Relaxed structures from a DFT study of the step H2S(g) → SH* + H* (at two bonded surface atoms (bare Ge and bare Ge)) on otherwise H-covered Ge(110)

They can include metastable forms, forms that only their symmetry keeps from distorting, and reference structures, such as a clean host or a free molecule. Many lattices were held, and may come from another functional. Learned potentials proposed many of the starting structures, and made any amorphous part.

A slab (60 Ge, 24 H and 1 S atoms), relaxed in r2SCAN+rVV10 with the first 24 atoms held:
85
Lattice="12.0007 0 0 0 11.3144 0 0 0 21" pbc="T T F"
H 0 0.889 4.75
H 4 0.889 4.75
H 8.001 0.889 4.75
H 2 3.354 4.75
H 6 3.354 4.75
H 10.001 3.354 4.75
H 0 6.546 4.75
H 4 6.546 4.75
H 8.001 6.546 4.75
H 2 9.011 4.75
H 6 9.011 4.75
H 10.001 9.011 4.75
Ge 0 0 6.007
Ge 4 0 6.007
Ge 8.001 0 6.007
Ge 2 4.243 6.007
Ge 6 4.243 6.007
Ge 10.001 4.243 6.007
Ge 0 5.657 6.007
Ge 4 5.657 6.007
Ge 8.001 5.657 6.007
Ge 2 9.9 6.007
Ge 6 9.9 6.007
Ge 10.001 9.9 6.007
Ge 0 1.413 7.995
Ge 4 1.413 7.994
Ge 8.001 1.418 7.99
Ge 2 2.827 7.992
Ge 5.999 2.827 7.99
Ge 10.003 2.828 7.991
Ge 0.001 7.072 7.992
Ge 3.999 7.073 7.991
Ge 8.001 7.071 7.993
Ge 2 8.489 7.995
Ge 6.001 8.487 7.992
Ge 10.001 8.487 7.992
Ge 0 0.008 9.999
Ge 4 0.005 9.996
Ge 8.002 0.009 9.989
Ge 2.001 4.236 9.994
Ge 5.998 4.238 9.988
Ge 10.004 4.236 9.991
Ge 8.001 5.649 9.985
Ge 0.002 5.656 9.988
Ge 3.998 5.657 9.986
Ge 1.999 9.904 9.992
Ge 6.004 9.905 9.985
Ge 10 9.903 9.987
Ge 4 1.411 12.004
Ge 8.001 1.414 11.994
Ge 11.999 1.409 12.01
Ge 1.998 2.827 12.005
Ge 5.998 2.827 11.988
Ge 10.003 2.83 11.995
Ge 4.003 7.088 11.969
Ge 8.001 7.057 11.982
Ge 11.999 7.082 11.976
Ge 1.999 8.499 11.995
Ge 6.012 8.484 11.972
Ge 9.991 8.482 11.975
Ge 2.003 4.318 13.953
Ge 5.994 4.26 13.959
Ge 10.002 4.258 13.973
Ge 7.998 5.641 13.97
Ge 4.02 5.68 13.954
Ge 11.983 5.673 13.964
Ge 1.993 9.917 13.985
Ge 6.008 9.892 13.956
Ge 9.995 9.893 13.957
Ge 4.012 11.278 13.972
Ge 8.001 11.287 13.963
Ge 11.983 11.288 13.985
H 4.068 0.842 15.245
H 7.999 0.872 15.226
H 11.943 0.857 15.243
H 5.976 3.363 15.217
H 10.014 3.358 15.233
H 4.016 6.566 15.216
H 7.991 6.55 15.224
H 11.994 6.571 15.226
H 1.999 8.998 15.232
H 6.014 8.981 15.209
H 9.983 8.982 15.21
H 3.228 2.834 15.873
S 1.927 3.172 15.894

A slab (60 Ge, 24 H and 1 S atoms), relaxed in rev-vdW-DF2 with the first 24 atoms held:
85
Lattice="12.0007 0 0 0 11.3144 0 0 0 21" pbc="T T F"
H 0 0.889 4.75
H 4 0.889 4.75
H 8.001 0.889 4.75
H 2 3.354 4.75
H 6 3.354 4.75
H 10.001 3.354 4.75
H 0 6.546 4.75
H 4 6.546 4.75
H 8.001 6.546 4.75
H 2 9.011 4.75
H 6 9.011 4.75
H 10.001 9.011 4.75
Ge 0 0 6.007
Ge 4 0 6.007
Ge 8.001 0 6.007
Ge 2 4.243 6.007
Ge 6 4.243 6.007
Ge 10.001 4.243 6.007
Ge 0 5.657 6.007
Ge 4 5.657 6.007
Ge 8.001 5.657 6.007
Ge 2 9.9 6.007
Ge 6 9.9 6.007
Ge 10.001 9.9 6.007
Ge 0.001 1.401 8.04
Ge 4 1.403 8.039
Ge 8.001 1.408 8.034
Ge 2 2.839 8.038
Ge 5.998 2.84 8.036
Ge 10.004 2.839 8.036
Ge 0.002 7.061 8.036
Ge 3.998 7.061 8.036
Ge 8.002 7.061 8.037
Ge 2 8.501 8.04
Ge 6 8.498 8.036
Ge 10.002 8.499 8.038
Ge 0.002 0.023 10.097
Ge 3.999 0.021 10.093
Ge 8 0.025 10.082
Ge 2.002 4.221 10.094
Ge 5.997 4.229 10.084
Ge 10.006 4.226 10.084
Ge 0.005 5.666 10.079
Ge 3.996 5.668 10.08
Ge 8.003 5.658 10.076
Ge 2 9.897 10.086
Ge 6.003 9.899 10.075
Ge 9.999 9.899 10.078
Ge 7.999 1.405 12.139
Ge 5.998 2.849 12.139
Ge 10.004 2.842 12.137
Ge 8.003 7.043 12.12
Ge 4.004 7.076 12.113
Ge 11.998 7.075 12.111
Ge 2 8.515 12.136
Ge 6.016 8.497 12.107
Ge 9.989 8.5 12.115
Ge 0 1.394 12.165
Ge 4.001 1.402 12.154
Ge 1.998 2.846 12.166
Ge 10.001 4.246 14.171
Ge 2.005 4.325 14.163
Ge 5.989 4.259 14.161
Ge 4.021 5.698 14.153
Ge 7.995 5.658 14.169
Ge 11.981 5.696 14.159
Ge 1.989 9.904 14.186
Ge 6.014 9.87 14.152
Ge 9.998 9.88 14.158
Ge 4.018 11.284 14.171
Ge 8.002 11.303 14.165
Ge 11.982 11.298 14.188
H 4.093 0.898 15.435
H 7.995 0.939 15.418
H 11.941 0.915 15.429
H 5.971 3.314 15.403
H 10.015 3.296 15.422
H 4.025 6.636 15.397
H 7.99 6.623 15.408
H 11.984 6.65 15.407
H 1.995 8.931 15.419
H 6.024 8.904 15.392
H 9.981 8.913 15.395
H 3.175 2.722 16.061
S 1.892 3.166 16.117

A slab (60 Ge, 24 H and 1 S atoms), relaxed in PBEsol with the first 24 atoms held:
85
Lattice="12.0007 0 0 0 11.3144 0 0 0 21" pbc="T T F"
H 0 0.889 4.75
H 4 0.889 4.75
H 8.001 0.889 4.75
H 2 3.354 4.75
H 6 3.354 4.75
H 10.001 3.354 4.75
H 0 6.546 4.75
H 4 6.546 4.75
H 8.001 6.546 4.75
H 2 9.011 4.75
H 6 9.011 4.75
H 10.001 9.011 4.75
Ge 0 0 6.007
Ge 4 0 6.007
Ge 8.001 0 6.007
Ge 2 4.243 6.007
Ge 6 4.243 6.007
Ge 10.001 4.243 6.007
Ge 0 5.657 6.007
Ge 4 5.657 6.007
Ge 8.001 5.657 6.007
Ge 2 9.9 6.007
Ge 6 9.9 6.007
Ge 10.001 9.9 6.007
Ge 0 1.41 8.005
Ge 4 1.411 8.003
Ge 8.001 1.414 8.001
Ge 2 2.832 8.004
Ge 6 2.832 8.002
Ge 10.002 2.833 8.003
Ge 0.001 7.069 8.002
Ge 3.999 7.069 8.002
Ge 8.001 7.069 8.003
Ge 2 8.492 8.005
Ge 6 8.49 8.003
Ge 10.002 8.492 8.004
Ge 0 0.012 10.023
Ge 3.999 0.01 10.018
Ge 8.001 0.013 10.014
Ge 2.002 4.235 10.021
Ge 6 4.236 10.015
Ge 10.004 4.234 10.018
Ge 0.003 5.661 10.013
Ge 4 5.662 10.013
Ge 8.003 5.656 10.011
Ge 1.999 9.899 10.017
Ge 6.002 9.903 10.011
Ge 9.999 9.901 10.014
Ge 4.002 1.416 12.036
Ge 8 1.411 12.034
Ge 1.993 2.833 12.047
Ge 6.002 2.84 12.035
Ge 10.003 2.833 12.036
Ge 0.001 7.079 12.016
Ge 4.006 7.075 12.02
Ge 8.004 7.057 12.023
Ge 2.004 8.499 12.032
Ge 6.011 8.488 12.016
Ge 9.994 8.491 12.021
Ge 11.997 1.401 12.052
Ge 2 4.301 14.018
Ge 5.995 4.262 14.021
Ge 10.001 4.254 14.029
Ge 7.998 5.646 14.024
Ge 4.015 5.668 14.018
Ge 11.986 5.673 14.017
Ge 1.987 9.914 14.032
Ge 6.01 9.893 14.016
Ge 10 9.896 14.019
Ge 4.009 11.281 14.012
Ge 8.003 11.295 14.022
Ge 11.986 11.296 14.042
H 4.058 0.884 15.287
H 7.998 0.901 15.286
H 11.98 0.897 15.29
H 5.989 3.346 15.274
H 10.009 3.336 15.293
H 4.016 6.577 15.274
H 7.994 6.577 15.28
H 11.99 6.597 15.278
H 2.003 8.983 15.288
H 6.007 8.966 15.275
H 9.986 8.965 15.275
H 2.927 2.327 15.666
S 1.857 3.129 15.938
